Relaxed structures from a DFT study of B at the coincidence interface of Ru(0001) with O-terminated α-quartz SiO2(0001)

They can include metastable forms and reference structures, such as a clean host or a free molecule. Learned potentials proposed many of the starting structures, and made any amorphous part.

A periodic cell (BO48Ru91Si20), relaxed in r2SCAN with the first 25 atoms held:
160
Lattice="9.4652 2.342 0 -6.7608 7.0261 0 0.3336 -0.0335 25.4261" pbc="T T T"
Si 2.09 1.326 21.896
Si 6.592 3.058 21.914
Si 3.557 6.033 21.892
Si -1.089 5.077 21.99
O 6.552 4.449 22.728
O 3.452 4.636 22.679
O 1.813 2.608 22.83
O -4.709 7.048 22.891
O 6.249 1.89 23.028
O -1.665 6.231 23.013
O 3.222 7.204 22.991
O -0.812 3.856 23.058
Ru -3.401 7.061 24.588
Ru -0.599 7.055 24.646
Ru 7.449 2.318 24.739
Ru -0.624 2.4 24.715
Ru 2.076 2.408 24.726
Ru 4.856 2.367 24.683
Ru -1.95 4.682 24.677
Ru 0.694 4.678 24.705
Ru 3.458 4.68 24.659
Ru 6.185 4.686 24.655
Ru 2.101 7.044 24.679
Ru -5.979 7.071 24.673
Ru 4.692 7.06 24.674
Ru 1.765 0.834 1.286
Ru -2.316 3.18 1.3
Ru 0.403 3.178 1.322
Ru 3.118 3.181 1.303
Ru 5.808 3.204 1.315
Ru 8.525 3.178 1.291
Ru -3.66 5.54 1.262
Ru -0.959 5.544 1.284
Ru 1.754 5.521 1.276
Ru 4.463 5.527 1.276
Ru -2.299 7.859 1.273
Ru 0.402 7.866 1.326
Ru 3.089 7.874 1.307
Ru -0.95 2.406 3.439
Ru 1.766 2.408 3.423
Ru 4.459 2.406 3.427
Ru 7.174 2.418 3.438
Ru -2.311 4.755 3.41
Ru 0.411 4.758 3.422
Ru 3.11 4.753 3.433
Ru 5.802 4.761 3.426
Ru -6.352 7.1 3.439
Ru -3.648 7.091 3.427
Ru -0.948 7.095 3.429
Ru 1.756 7.085 3.426
Ru 4.464 7.093 3.425
Ru 1.763 0.85 5.574
Ru -2.297 3.197 5.561
Ru 0.409 3.196 5.574
Ru 3.117 3.196 5.56
Ru 5.817 3.195 5.576
Ru 8.526 3.191 5.556
Ru -3.65 5.538 5.569
Ru -0.943 5.539 5.564
Ru 1.762 5.535 5.572
Ru 4.465 5.541 5.562
Ru -2.296 7.877 5.556
Ru 0.41 7.878 5.569
Ru 3.114 7.878 5.58
Ru 0.423 0.076 7.716
Ru -0.939 2.415 7.69
Ru 1.765 2.416 7.682
Ru 4.473 2.417 7.698
Ru 7.178 2.418 7.699
Ru -2.284 4.758 7.689
Ru 0.402 4.76 7.704
Ru 3.119 4.753 7.7
Ru 5.822 4.753 7.697
Ru -3.643 7.108 7.703
Ru -0.936 7.103 7.694
Ru 1.763 7.108 7.7
Ru 4.463 7.101 7.71
Ru -2.279 3.189 9.809
Ru 0.4 3.172 9.817
Ru 3.142 3.197 9.828
Ru 8.534 3.204 9.802
Ru 1.789 5.534 9.818
Ru 4.46 5.516 9.809
Ru -3.634 5.561 9.834
Ru -2.26 7.875 9.791
Ru 1.791 0.842 9.867
Ru 5.828 3.171 9.865
Ru -0.94 5.574 9.852
Ru 0.402 7.879 9.852
Ru 3.13 7.876 9.855
Ru 1.748 2.441 11.847
Ru -2.306 4.708 11.838
Ru 0.443 4.719 11.797
Ru 5.832 4.784 11.829
Ru 1.725 7.079 11.848
Ru -0.955 2.44 11.885
Ru 7.298 2.434 11.895
Ru 4.473 2.472 11.918
Ru 3.049 4.715 11.907
Ru -3.622 7.107 11.946
Ru 4.547 7.066 11.878
Ru -6.327 7.032 11.981
Ru -0.829 7.072 12.037
O -3.582 3.937 13.45
B -4.923 6.359 13.381
O -2.22 7.948 13.424
O 8.655 2.307 13.611
O 1.522 4.434 13.562
O 3.931 3.336 13.73
O 0.545 6.855 13.677
O -1.106 2.529 13.895
Si -0.542 1.222 14.643
Si 4.412 2.097 14.64
Si 1.161 5.652 14.598
O -4.754 5.945 14.634
Si -3.747 4.655 14.899
O 1.007 1.463 15.083
O 5.833 2.503 15.257
O 2.486 6.237 15.32
O -2.368 5.251 15.435
O 3.468 1.555 15.819
O 0.197 5.081 15.765
O 8.259 3.058 16.026
O 5.022 6.011 15.95
Si 1.957 1.371 16.389
Si 6.813 2.588 16.531
Si -1.211 4.927 16.523
Si 3.51 5.968 16.539
O -1.45 3.447 17.111
O 3.25 4.513 17.154
O -4.91 7.012 17.2
O 0.078 8.146 17.179
O 1.607 2.54 17.452
O 6.403 3.7 17.631
O -1.328 5.993 17.727
O 3.369 7.074 17.694
Si 2.331 3.746 18.237
Si -2.237 2.609 18.257
Si -0.73 7.361 18.333
Si -5.549 6.094 18.366
O 4.807 1.212 18.891
O 1.214 4.719 18.884
O 6.117 5.869 18.964
O 2.617 9.112 19.041
O -1.146 2.126 19.345
O 3.266 3.247 19.437
O -4.387 5.83 19.471
O 0.32 7.085 19.521
Si -0.43 0.901 20.113
Si 4.303 2.198 20.067
Si -3.577 4.597 20.147
Si 1.148 5.822 20.072
O 2.623 6.204 20.573
O 0.977 1.36 20.733
O 5.542 3.011 20.692
O -2.124 4.974 20.759
O 3.555 1.342 21.206
O 8.059 2.732 21.293
O 0.373 5.311 21.384
O 5.047 6.325 21.357

A periodic cell (BO48Ru90Si20), relaxed in r2SCAN with the first 25 atoms held:
159
Lattice="9.4652 2.342 0 -6.7608 7.0261 0 0.3336 -0.0335 25.4261" pbc="T T T"
Si 2.09 1.326 21.896
Si 6.592 3.058 21.914
Si 3.557 6.033 21.892
Si -1.089 5.077 21.99
O 6.552 4.449 22.728
O 3.452 4.636 22.679
O 1.813 2.608 22.83
O -4.709 7.048 22.891
O 6.249 1.89 23.028
O -1.665 6.231 23.013
O 3.222 7.204 22.991
O -0.812 3.856 23.058
Ru -3.401 7.061 24.588
Ru -0.599 7.055 24.646
Ru 7.449 2.318 24.739
Ru -0.624 2.4 24.715
Ru 2.076 2.408 24.726
Ru 4.856 2.367 24.683
Ru -1.95 4.682 24.677
Ru 0.694 4.678 24.705
Ru 3.458 4.68 24.659
Ru 6.185 4.686 24.655
Ru 2.101 7.044 24.679
Ru -5.979 7.071 24.673
Ru 4.692 7.06 24.674
Ru 1.767 0.829 1.285
Ru -2.314 3.175 1.299
Ru 0.407 3.173 1.322
Ru 3.118 3.178 1.3
Ru 5.81 3.2 1.315
Ru 8.527 3.173 1.294
Ru -3.656 5.536 1.261
Ru -0.958 5.537 1.285
Ru 1.756 5.516 1.274
Ru 4.465 5.52 1.275
Ru -2.296 7.855 1.276
Ru 0.405 7.861 1.325
Ru 3.092 7.867 1.309
Ru -0.943 2.397 3.44
Ru 1.772 2.398 3.425
Ru 4.463 2.396 3.418
Ru 7.176 2.407 3.439
Ru -2.306 4.742 3.415
Ru 0.418 4.744 3.418
Ru 3.117 4.74 3.448
Ru 5.807 4.749 3.426
Ru -6.349 7.087 3.43
Ru -3.642 7.083 3.425
Ru -0.943 7.083 3.427
Ru 1.763 7.073 3.425
Ru 4.47 7.079 3.416
Ru 1.776 0.826 5.56
Ru -2.289 3.177 5.558
Ru 0.42 3.178 5.579
Ru 3.126 3.176 5.567
Ru 5.825 3.177 5.583
Ru 8.535 3.171 5.561
Ru -3.638 5.519 5.557
Ru -0.936 5.518 5.562
Ru 1.77 5.514 5.563
Ru 4.475 5.52 5.564
Ru -2.286 7.856 5.558
Ru 0.418 7.857 5.558
Ru 3.124 7.853 5.586
Ru -0.93 2.393 7.697
Ru 1.782 2.386 7.681
Ru 4.49 2.388 7.692
Ru 7.184 2.393 7.7
Ru -2.264 4.731 7.704
Ru 0.425 4.738 7.691
Ru 3.137 4.738 7.716
Ru 5.827 4.731 7.699
Ru -6.329 7.078 7.694
Ru -3.611 7.066 7.699
Ru -0.932 7.076 7.706
Ru 1.777 7.071 7.69
Ru 4.493 7.066 7.703
Ru 1.822 0.792 9.778
Ru -2.269 3.159 9.818
Ru 0.435 3.151 9.805
Ru 3.128 3.203 9.819
Ru 8.55 3.181 9.806
Ru -3.591 5.522 9.844
Ru 1.824 5.498 9.816
Ru 3.129 7.833 9.8
Ru 0.409 7.862 9.826
Ru 5.836 3.17 9.854
Ru -0.921 5.545 9.858
Ru 4.456 5.481 9.857
Ru -2.293 7.839 9.852
Ru 1.799 2.413 11.827
Ru 4.456 2.4 11.827
Ru 0.52 4.688 11.797
Ru -6.345 7.071 11.798
Ru 1.726 7.071 11.828
Ru 4.496 7.128 11.817
Ru -0.906 2.398 11.875
Ru 7.297 2.399 11.87
Ru -2.252 4.642 11.868
Ru 5.856 4.781 11.882
Ru -0.882 7.112 11.941
Ru -3.68 7.002 12.084
O 4.358 1.115 13.511
B 2.324 3.543 13.533
O 8.903 2.159 13.566
O -3.076 3.631 13.564
O 0.427 6.906 13.644
O -4.566 5.746 13.694
O -0.828 2.388 13.847
O 1.433 4.568 13.783
O 3.362 3.407 14.395
Si -0.377 1.052 14.62
Si -3.779 4.65 14.619
Si 0.961 5.85 14.732
Si 4.273 2.111 14.81
O 1.137 1.292 15.169
O 5.721 2.679 15.206
O -2.656 5.38 15.522
O 2.201 6.46 15.534
O 4.755 6.134 15.627
O -0.075 5.194 15.749
O 8.237 2.964 15.929
O 3.581 1.394 16.07
Si 6.764 2.601 16.445
Si 2.024 1.266 16.515
Si -1.461 5 16.537
Si 3.414 6.022 16.507
O -0.08 8.131 17.045
O -1.584 3.483 17.068
O 3.181 4.524 17.058
O -4.915 6.896 17.264
O 1.634 2.481 17.512
O 6.417 3.675 17.6
O -1.468 6.003 17.798
O 3.441 6.969 17.802
Si -2.257 2.592 18.243
Si 2.339 3.758 18.212
Si -0.783 7.376 18.295
Si -5.544 6.016 18.451
O 4.808 1.25 18.912
O 1.215 4.716 18.873
O 6.096 5.812 19
O 2.614 9.059 19.08
O -1.118 2.104 19.279
O 3.314 3.323 19.407
O 0.35 7.101 19.412
O -4.381 5.804 19.558
Si 1.146 5.846 20.037
Si -0.426 0.895 20.102
Si 4.301 2.245 20.067
Si -3.57 4.549 20.178
O 2.617 6.218 20.576
O 0.976 1.36 20.729
O 5.544 3.041 20.697
O -2.116 4.928 20.767
O 3.547 1.385 21.198
O 8.056 2.749 21.285
O 0.35 5.368 21.353
O 5.059 6.288 21.392

A periodic cell (BO48Ru91Si20), relaxed in r2SCAN with the first 25 atoms held:
160
Lattice="9.4652 2.342 0 -6.7608 7.0261 0 0.3336 -0.0335 25.4261" pbc="T T T"
Si 2.09 1.326 21.896
Si 6.592 3.058 21.914
Si 3.557 6.033 21.892
Si -1.089 5.077 21.99
O 6.552 4.449 22.728
O 3.452 4.636 22.679
O 1.813 2.608 22.83
O -4.709 7.048 22.891
O 6.249 1.89 23.028
O -1.665 6.231 23.013
O 3.222 7.204 22.991
O -0.812 3.856 23.058
Ru -3.401 7.061 24.588
Ru -0.599 7.055 24.646
Ru 7.449 2.318 24.739
Ru -0.624 2.4 24.715
Ru 2.076 2.408 24.726
Ru 4.856 2.367 24.683
Ru -1.95 4.682 24.677
Ru 0.694 4.678 24.705
Ru 3.458 4.68 24.659
Ru 6.185 4.686 24.655
Ru 2.101 7.044 24.679
Ru -5.979 7.071 24.673
Ru 4.692 7.06 24.674
Ru 1.774 0.833 1.285
Ru -2.308 3.178 1.299
Ru 0.412 3.175 1.317
Ru 3.125 3.179 1.3
Ru 5.818 3.202 1.314
Ru 8.533 3.175 1.292
Ru -3.651 5.538 1.259
Ru -0.95 5.54 1.284
Ru 1.762 5.518 1.275
Ru 4.471 5.525 1.278
Ru -2.29 7.858 1.276
Ru 0.41 7.862 1.324
Ru 3.098 7.87 1.307
Ru -0.926 2.4 3.443
Ru 1.785 2.402 3.434
Ru 4.477 2.4 3.422
Ru 7.194 2.413 3.441
Ru -2.29 4.749 3.413
Ru 0.432 4.749 3.419
Ru 3.131 4.746 3.429
Ru 5.825 4.754 3.427
Ru -6.334 7.095 3.427
Ru -3.625 7.087 3.42
Ru -0.929 7.088 3.426
Ru 1.776 7.078 3.428
Ru 4.485 7.086 3.42
Ru 1.802 0.839 5.569
Ru -2.263 3.187 5.561
Ru 0.447 3.186 5.567
Ru 3.151 3.184 5.559
Ru 5.85 3.181 5.571
Ru 8.56 3.181 5.571
Ru -3.616 5.531 5.558
Ru -0.909 5.528 5.564
Ru 1.795 5.524 5.574
Ru 4.501 5.53 5.562
Ru -2.262 7.867 5.564
Ru 0.441 7.865 5.561
Ru 3.147 7.866 5.572
Ru -0.886 2.406 7.696
Ru 1.812 2.394 7.695
Ru 4.526 2.393 7.704
Ru 7.216 2.402 7.699
Ru 0.452 4.746 7.688
Ru 5.869 4.739 7.683
Ru -2.24 4.75 7.691
Ru 3.169 4.752 7.686
Ru -6.289 7.093 7.687
Ru -3.594 7.09 7.708
Ru -0.905 7.09 7.707
Ru 1.802 7.087 7.701
Ru 4.519 7.086 7.699
Ru -2.236 3.175 9.802
Ru 0.491 3.161 9.823
Ru 3.18 3.196 9.787
Ru 8.592 3.183 9.807
Ru -3.584 5.535 9.831
Ru 1.849 5.518 9.817
Ru 4.526 5.514 9.829
Ru 0.448 7.857 9.837
Ru 3.168 7.857 9.806
Ru 1.851 0.838 9.871
Ru 5.886 3.171 9.851
Ru -0.888 5.554 9.853
Ru -2.238 7.85 9.88
Ru -0.895 2.395 11.84
Ru -2.245 4.658 11.843
Ru 0.504 4.76 11.81
Ru -6.323 7.061 11.817
Ru 1.79 7.072 11.847
Ru 4.511 7.121 11.83
Ru 7.326 2.427 11.868
Ru 4.513 2.456 11.854
Ru 3.208 4.726 11.854
Ru 5.92 4.8 11.878
Ru 1.894 2.396 12.009
Ru -3.632 6.99 12.018
Ru -0.793 7.046 11.998
O -2.195 7.889 13.439
B 0.534 3.156 13.496
O 8.802 2.245 13.571
O 3.403 3.08 13.616
O -2.883 3.618 13.59
O -4.538 5.664 13.686
O 0.481 6.909 13.689
O 1.006 4.377 13.951
O -0.501 2.494 14.149
Si 4.291 2.06 14.559
Si -3.711 4.596 14.599
Si -0.354 0.948 14.745
Si 0.877 5.804 14.786
O 5.663 2.737 15.093
O 1.142 0.951 15.308
O 2.267 6.266 15.424
O 4.828 6.01 15.549
O -2.694 5.4 15.572
O 3.56 1.53 15.885
O 8.125 2.989 15.959
O -0.12 5.394 15.955
Si 6.622 2.626 16.402
Si 3.493 6.013 16.442
Si 2.106 1.3 16.543
Si -1.532 5.058 16.637
O -0.22 8.152 16.994
O -1.619 3.514 17.098
O 3.297 4.582 17.149
O 1.644 2.61 17.375
O -4.626 7.076 17.523
O 6.311 3.71 17.556
O 3.537 7.145 17.579
O -1.599 6.038 17.913
Si 2.344 3.815 18.207
Si 7.161 4.917 18.232
Si -0.839 7.412 18.304
Si -5.463 6.07 18.456
O 1.21 4.78 18.836
O 4.79 1.332 18.91
O 6.064 5.782 19.022
O 2.647 9.062 19.038
O -1.148 2.053 19.232
O 3.224 3.313 19.449
O 0.346 7.148 19.372
O -4.422 5.74 19.639
Si 1.138 5.893 20.021
Si -0.429 0.876 20.08
Si 4.272 2.281 20.091
Si -3.571 4.505 20.215
O 2.621 6.235 20.562
O 0.962 1.355 20.73
O 5.514 3.078 20.717
O -2.111 4.889 20.771
O 3.548 1.376 21.205
O 8.037 2.726 21.249
O 0.335 5.406 21.328
O 5.074 6.243 21.433

A periodic cell (O48Ru91Si20), relaxed in r2SCAN with the first 25 atoms held:
159
Lattice="9.4652 2.342 0 -6.7608 7.0261 0 0.3336 -0.0335 25.4261" pbc="T T T"
Si 2.09 1.326 21.896
Si 6.592 3.058 21.914
Si 3.557 6.033 21.892
Si -1.089 5.077 21.99
O 6.552 4.449 22.728
O 3.452 4.636 22.679
O 1.813 2.608 22.83
O -4.709 7.048 22.891
O 6.249 1.89 23.028
O -1.665 6.231 23.013
O 3.222 7.204 22.991
O -0.812 3.856 23.058
Ru -3.401 7.061 24.588
Ru -0.599 7.055 24.646
Ru 7.449 2.318 24.739
Ru -0.624 2.4 24.715
Ru 2.076 2.408 24.726
Ru 4.856 2.367 24.683
Ru -1.95 4.682 24.677
Ru 0.694 4.678 24.705
Ru 3.458 4.68 24.659
Ru 6.185 4.686 24.655
Ru 2.101 7.044 24.679
Ru -5.979 7.071 24.673
Ru 4.692 7.06 24.674
Ru 1.762 0.833 1.29
Ru -2.32 3.179 1.302
Ru 0.4 3.176 1.325
Ru 3.115 3.18 1.306
Ru 5.805 3.202 1.317
Ru 8.521 3.176 1.297
Ru -3.663 5.539 1.265
Ru -0.962 5.541 1.287
Ru 1.751 5.519 1.28
Ru 4.46 5.525 1.28
Ru -2.302 7.858 1.278
Ru 0.398 7.863 1.329
Ru 3.086 7.871 1.311
Ru -0.957 2.403 3.447
Ru 1.76 2.403 3.433
Ru 4.45 2.403 3.434
Ru 7.165 2.413 3.446
Ru -2.319 4.75 3.42
Ru 3.104 4.747 3.439
Ru 0.403 4.753 3.427
Ru 5.795 4.755 3.434
Ru -6.361 7.096 3.438
Ru -3.653 7.089 3.432
Ru -0.957 7.091 3.435
Ru 1.749 7.081 3.436
Ru 4.458 7.087 3.428
Ru 1.757 0.842 5.579
Ru -2.31 3.188 5.569
Ru 0.4 3.188 5.575
Ru 3.106 3.188 5.573
Ru 5.803 3.186 5.585
Ru 8.514 3.183 5.57
Ru -3.662 5.532 5.571
Ru -0.955 5.529 5.572
Ru 1.751 5.526 5.576
Ru 4.454 5.532 5.576
Ru -2.307 7.87 5.571
Ru 0.395 7.868 5.571
Ru 3.104 7.869 5.585
Ru 0.411 0.071 7.711
Ru -0.957 2.406 7.702
Ru 1.752 2.4 7.706
Ru 4.46 2.398 7.729
Ru 7.155 2.408 7.71
Ru -2.3 4.748 7.704
Ru 3.112 4.748 7.721
Ru 5.8 4.739 7.713
Ru 0.389 4.75 7.706
Ru -3.65 7.095 7.723
Ru -0.967 7.098 7.716
Ru 1.745 7.094 7.708
Ru 4.46 7.083 7.717
Ru -2.312 3.171 9.825
Ru 0.383 3.171 9.819
Ru 8.511 3.193 9.823
Ru 1.766 5.526 9.828
Ru 3.104 7.857 9.814
Ru 1.791 0.83 9.871
Ru 3.12 3.198 9.856
Ru 5.8 3.166 9.89
Ru -3.651 5.545 9.856
Ru 4.444 5.513 9.867
Ru -0.964 5.557 9.858
Ru -2.314 7.861 9.9
Ru 0.373 7.864 9.85
Ru 0.428 4.717 11.806
Ru -6.402 7.052 11.821
Ru 1.702 7.093 11.845
Ru -0.936 2.408 11.873
Ru 1.726 2.423 11.854
Ru 7.257 2.424 11.896
Ru 4.437 2.521 11.95
Ru -2.31 4.655 11.864
Ru 3.023 4.725 11.941
Ru 5.821 4.8 11.906
Ru 4.447 7.142 11.857
Ru -0.855 7.05 12.01
Ru -3.721 6.983 12.053
O -2.237 7.967 13.383
O 8.869 2.166 13.592
O -3.037 3.647 13.565
O 1.53 4.519 13.575
O 0.47 6.909 13.65
O -4.555 5.755 13.712
O -0.79 2.4 13.836
O 3.909 3.319 13.787
Si -0.326 1.069 14.616
Si 4.487 2.085 14.645
Si -3.722 4.678 14.622
Si 1.056 5.713 14.596
O 1.222 1.284 15.056
O 5.962 2.479 15.144
O 2.28 6.358 15.415
O -2.567 5.424 15.47
O 0.015 5.09 15.649
O 4.851 6.157 15.65
O 3.639 1.54 15.895
O 8.377 3.013 15.988
Si 2.107 1.336 16.402
Si 6.902 2.58 16.456
Si -1.363 5.005 16.47
Si 3.465 6.046 16.458
O -1.564 3.513 17.046
O 3.277 4.568 17.071
O 0.102 8.156 17.147
O -4.794 6.994 17.228
O 1.683 2.551 17.385
O 6.439 3.703 17.525
O -1.347 6.031 17.712
O 3.438 7.081 17.685
Si -2.246 2.612 18.204
Si 2.381 3.782 18.166
Si -0.711 7.384 18.307
Si -5.491 6.09 18.372
O 1.25 4.729 18.839
O 4.842 1.24 18.888
O 6.101 5.81 18.984
O 2.668 9.118 19.026
O -1.116 2.12 19.253
O 3.31 3.283 19.374
O -4.358 5.809 19.499
O 0.344 7.085 19.487
Si 4.307 2.223 20.047
Si 1.156 5.814 20.044
Si -0.422 0.914 20.077
Si -3.569 4.557 20.154
O 2.624 6.198 20.574
O 0.963 1.377 20.743
O 5.527 3.032 20.708
O -2.119 4.938 20.764
O 3.539 1.365 21.176
O 8.044 2.753 21.247
O 0.363 5.306 21.351
O 5.052 6.31 21.374

A slab (BO48Ru91Si20), relaxed in r2SCAN with the first 25 atoms held:
160
Lattice="9.4652 2.342 0 -6.7608 7.0261 0 0 0 37.14" pbc="T T F"
Si 2.09 1.326 15.209
Si 6.592 3.058 15.228
Si 3.557 6.033 15.206
Si -1.089 5.077 15.303
O 6.552 4.449 16.041
O 3.452 4.636 15.992
O 1.813 2.608 16.143
O -4.709 7.048 16.205
O 6.249 1.89 16.342
O -1.665 6.231 16.326
O 3.222 7.204 16.305
O -0.812 3.856 16.372
Ru -3.401 7.061 17.901
Ru -0.624 2.4 18.028
Ru 2.076 2.408 18.04
Ru 4.856 2.367 17.996
Ru -1.95 4.682 17.99
Ru 0.694 4.678 18.018
Ru 3.458 4.68 17.973
Ru 6.185 4.686 17.969
Ru 2.101 7.044 17.993
Ru -5.979 7.071 17.987
Ru -0.599 7.055 17.959
Ru 4.692 7.06 17.988
Ru 7.449 2.318 18.052
O -1.027 1.629 6.493
O 3.564 2.668 6.601
O -4.175 4.885 6.569
O 0.579 6.053 6.556
O -0.001 7.23 7.493
O -1.493 2.719 7.587
O 3.099 3.803 7.646
O -4.783 6.005 7.56
Si -0.612 1.428 8.044
Si 4.044 2.576 8.145
Si -3.844 4.815 8.148
Si 0.901 6.043 8.14
O 0.886 1.58 8.556
O 5.556 2.834 8.573
O -2.418 5.2 8.747
O 2.344 6.383 8.729
O 8.149 2.68 8.993
O 4.934 6.063 9.122
O 3.42 1.505 9.177
O 0.186 5.01 9.155
Si 6.694 2.538 9.672
Si 1.92 1.338 9.765
Si -1.275 4.869 9.829
Si 3.468 5.97 9.803
O -0.184 8.07 10.273
O -1.437 3.367 10.4
O 3.212 4.478 10.377
O -4.976 6.908 10.441
O 1.649 2.445 10.916
O 6.555 3.59 10.897
O -1.416 5.907 11.068
O 3.396 6.967 11.07
Si 2.361 3.744 11.549
Si -2.201 2.536 11.561
Si -0.81 7.319 11.562
Si -5.544 6.022 11.674
O 1.245 4.71 12.204
O -1.983 8.206 12.212
O 6.136 5.781 12.27
O 2.642 9.063 12.37
O -1.115 2.091 12.665
O 3.357 3.322 12.735
O -4.344 5.785 12.747
O 0.351 7.097 12.669
Si 1.144 5.862 13.34
Si -0.417 0.859 13.432
Si 4.316 2.205 13.368
Si -3.562 4.538 13.433
O 2.6 6.241 13.905
O 0.984 1.335 14.049
O 5.572 2.991 13.991
O -2.129 4.922 14.083
O 3.552 1.375 14.518
O 8.068 2.718 14.624
O 5.039 6.296 14.645
O 0.337 5.392 14.656
Ru -0.611 0.802 20.036
Ru 2.095 0.8 20.029
Ru -1.987 3.145 20.04
Ru 3.448 3.148 20.045
Ru -3.329 5.504 20.004
Ru -0.628 5.507 20.026
Ru 2.084 5.487 20.018
Ru 4.794 5.493 20.013
Ru -1.968 7.825 20.021
Ru 3.419 7.837 20.049
Ru 0.734 3.144 20.063
Ru 6.139 3.169 20.055
Ru 0.732 7.832 20.07
Ru -0.626 2.37 22.183
Ru 2.091 2.372 22.172
Ru 4.783 2.372 22.168
Ru 7.498 2.384 22.185
Ru -1.986 4.718 22.155
Ru 0.738 4.717 22.168
Ru 3.438 4.717 22.182
Ru 6.127 4.726 22.181
Ru 2.083 7.048 22.17
Ru -6.029 7.063 22.177
Ru -3.323 7.057 22.165
Ru -0.624 7.057 22.169
Ru 4.79 7.053 22.173
Ru -0.619 0.814 24.317
Ru 2.083 0.81 24.321
Ru -1.973 3.156 24.323
Ru 0.73 3.154 24.319
Ru 3.435 3.156 24.323
Ru 6.136 3.155 24.328
Ru -3.328 5.498 24.321
Ru -0.624 5.494 24.309
Ru 2.083 5.496 24.325
Ru 4.785 5.5 24.32
Ru -1.976 7.837 24.315
Ru 0.729 7.84 24.314
Ru 3.434 7.837 24.327
Ru 4.787 2.376 26.439
Ru -1.975 4.718 26.437
Ru 0.728 4.718 26.45
Ru -0.622 7.059 26.44
Ru 2.083 7.059 26.437
Ru -0.624 2.377 26.457
Ru 2.083 2.376 26.455
Ru 7.489 2.375 26.456
Ru 3.434 4.716 26.465
Ru 6.138 4.719 26.46
Ru -6.031 7.058 26.456
Ru -3.326 7.058 26.452
Ru 4.785 7.06 26.462
Ru -0.623 0.819 28.584
Ru 2.077 0.812 28.584
Ru 3.442 3.149 28.592
Ru -1.973 3.167 28.591
Ru 0.734 3.154 28.584
Ru 6.133 3.15 28.59
Ru -3.319 5.499 28.59
Ru -0.624 5.5 28.586
Ru 2.076 5.505 28.587
Ru 4.787 5.498 28.589
Ru -1.971 7.84 28.587
Ru 0.729 7.838 28.586
Ru 3.423 7.835 28.594
Ru 4.792 2.338 30.637
Ru -0.625 2.386 30.638
Ru 2.09 2.374 30.638
Ru 7.495 2.378 30.637
Ru -1.946 4.743 30.636
Ru 0.726 4.711 30.636
Ru -6.039 7.055 30.638
Ru -3.33 7.066 30.634
Ru -0.623 7.061 30.634
Ru 2.047 7.074 30.636
Ru 3.344 4.669 30.694
Ru 6.226 4.669 30.695
Ru 4.788 7.161 30.696
B 4.783 5.497 31.818
